Relaxed surfaces of Pt3Ru2 (I4/mmm)

Miller indices refer to the conventional cell with roughly a = 2.7 Å, c = 19.4 Å. A slab's termination, or an adsorbate's site, needn't be the most stable one. Unless it was free, the lattice is the bulk crystal's, which may come from another functional.

A (001) slab (6 Pt and 4 Ru atoms), relaxed in r2SCAN with the first 4 atoms held:
10
Lattice="2.7195 0 0 0 2.7195 0 0 0 32.0345" pbc="T T F"
Ru 1.36 1.36 13.008
Pt 0 0 14.98
Pt 1.36 1.36 17.055
Pt 0 0 19.13
Pt 0 0 7.259
Pt 1.36 1.36 9.287
Ru 0 0 11.248
Ru 1.36 1.36 21.112
Ru 0 0 22.857
Pt 1.36 1.36 24.782

A (105) slab (18 Pt and 12 Ru atoms), relaxed in r2SCAN:
30
Lattice="2.7195 0 0 -1.3597 11.9642 0 0 0 25.7329" pbc="T T F"
Pt -0.003 3.354 7.226
Pt 1.356 5.82 7.253
Pt 0 8.268 7.282
Ru 1.357 0.903 7.368
Ru 1.359 10.631 7.41
Ru 0 11.305 9.43
Pt 0 1.766 9.468
Pt 1.359 4.264 9.523
Pt -0.001 6.709 9.584
Ru 1.359 9.086 9.586
Pt 0 0.197 11.691
Pt 1.361 2.681 11.74
Ru 0 9.775 11.668
Pt 0 5.175 11.824
Ru 1.36 7.578 11.797
Ru 0 8.224 13.936
Pt 1.36 10.628 13.909
Pt 1.359 1.158 13.992
Pt 0 3.642 14.042
Ru 1.36 6.028 14.065
Ru 0.001 6.717 16.147
Pt 1.36 9.094 16.149
Pt 0.001 11.539 16.21
Pt 0 2.072 16.265
Ru 1.36 4.498 16.303
Ru 0.001 5.172 18.323
Ru 1.362 2.936 18.365
Pt 0.003 0.485 18.507
Pt 1.36 7.535 18.451
Pt 0.004 9.982 18.48

A (103) slab (18 Pt and 12 Ru atoms), relaxed in r2SCAN:
30
Lattice="2.7195 0 0 -1.3597 10.6564 0 0 0 28.908" pbc="T T F"
Ru 0 3.534 7.378
Pt 1.36 1.306 7.701
Pt 1.36 9.589 8.155
Pt 0 7.175 8.617
Ru 1.36 4.807 9.102
Ru 0 2.654 9.759
Pt 1.36 0.306 10.264
Pt 1.36 8.554 10.689
Pt 0 6.105 11.116
Ru 1.36 3.75 11.645
Ru 0 1.62 12.223
Pt 0 9.943 12.772
Pt 1.36 7.509 13.192
Pt 0 5.094 13.634
Ru 1.36 2.755 14.126
Ru 0 0.615 14.782
Pt 0 8.932 15.274
Pt 1.36 6.516 15.716
Pt 0 4.083 16.136
Ru 1.36 1.749 16.685
Ru 1.36 10.276 17.263
Pt 0 7.921 17.792
Pt 1.36 5.472 18.219
Pt 0 3.064 18.644
Ru 1.36 0.715 19.149
Ru 1.36 9.219 19.806
Pt 0 6.851 20.291
Pt 1.36 4.437 20.753
Pt 0 2.063 21.207
Ru 0 10.492 21.53

A (107) slab (36 Pt and 24 Ru atoms), relaxed in r2SCAN:
60
Lattice="2.7195 0 0 0 27.3873 0 0 0 26.1507" pbc="T T F"
Pt 0 0.23 7.302
Pt 1.36 2.564 7.649
Pt 0 16.274 7.731
Ru 0 4.805 8.18
Ru 1.36 18.526 8.175
Ru 1.36 7.014 8.499
Ru 0 20.686 8.486
Pt 0 9.403 8.711
Pt 1.36 23.093 8.666
Pt 0 25.484 8.941
Pt 1.36 11.793 9.135
Pt 0 14.198 9.551
Pt 1.36 0.517 9.655
Ru 1.36 16.563 10.049
Ru 0 2.911 10.069
Ru 1.36 5.121 10.283
Ru 0 18.81 10.293
Pt 0 7.494 10.717
Pt 1.36 21.202 10.693
Pt 1.36 9.933 11.14
Pt 0 23.66 11.059
Pt 0 12.368 11.565
Pt 1.36 26.035 11.564
Ru 0 1.021 11.956
Ru 1.36 14.71 11.986
Ru 1.36 3.213 12.231
Ru 0 16.903 12.227
Pt 1.36 19.253 12.625
Pt 0 5.567 12.656
Pt 1.36 8.016 13.089
Pt 0 21.724 13.062
Pt 0 10.486 13.525
Pt 1.36 24.172 13.495
Ru 1.36 12.837 13.924
Ru 0 26.526 13.92
Ru 1.36 1.331 14.195
Ru 0 15.029 14.164
Pt 0 3.705 14.587
Pt 1.36 17.371 14.586
Pt 0 19.806 15.011
Pt 1.36 6.08 15.091
Pt 1.36 22.246 15.433
Pt 0 8.537 15.458
Ru 1.36 10.929 15.858
Ru 0 24.618 15.868
Ru 0 13.176 16.101
Ru 1.36 26.828 16.081
Pt 0 1.835 16.495
Pt 1.36 15.541 16.6
Pt 0 17.946 17.016
Pt 1.36 4.255 17.21
Pt 1.36 20.336 17.44
Pt 0 6.646 17.485
Ru 1.36 9.054 17.665
Ru 0 22.726 17.652
Ru 0 11.213 17.975
Ru 1.36 24.935 17.97
Pt 1.36 13.465 18.42
Pt 0 27.175 18.502
Pt 1.36 2.122 18.848
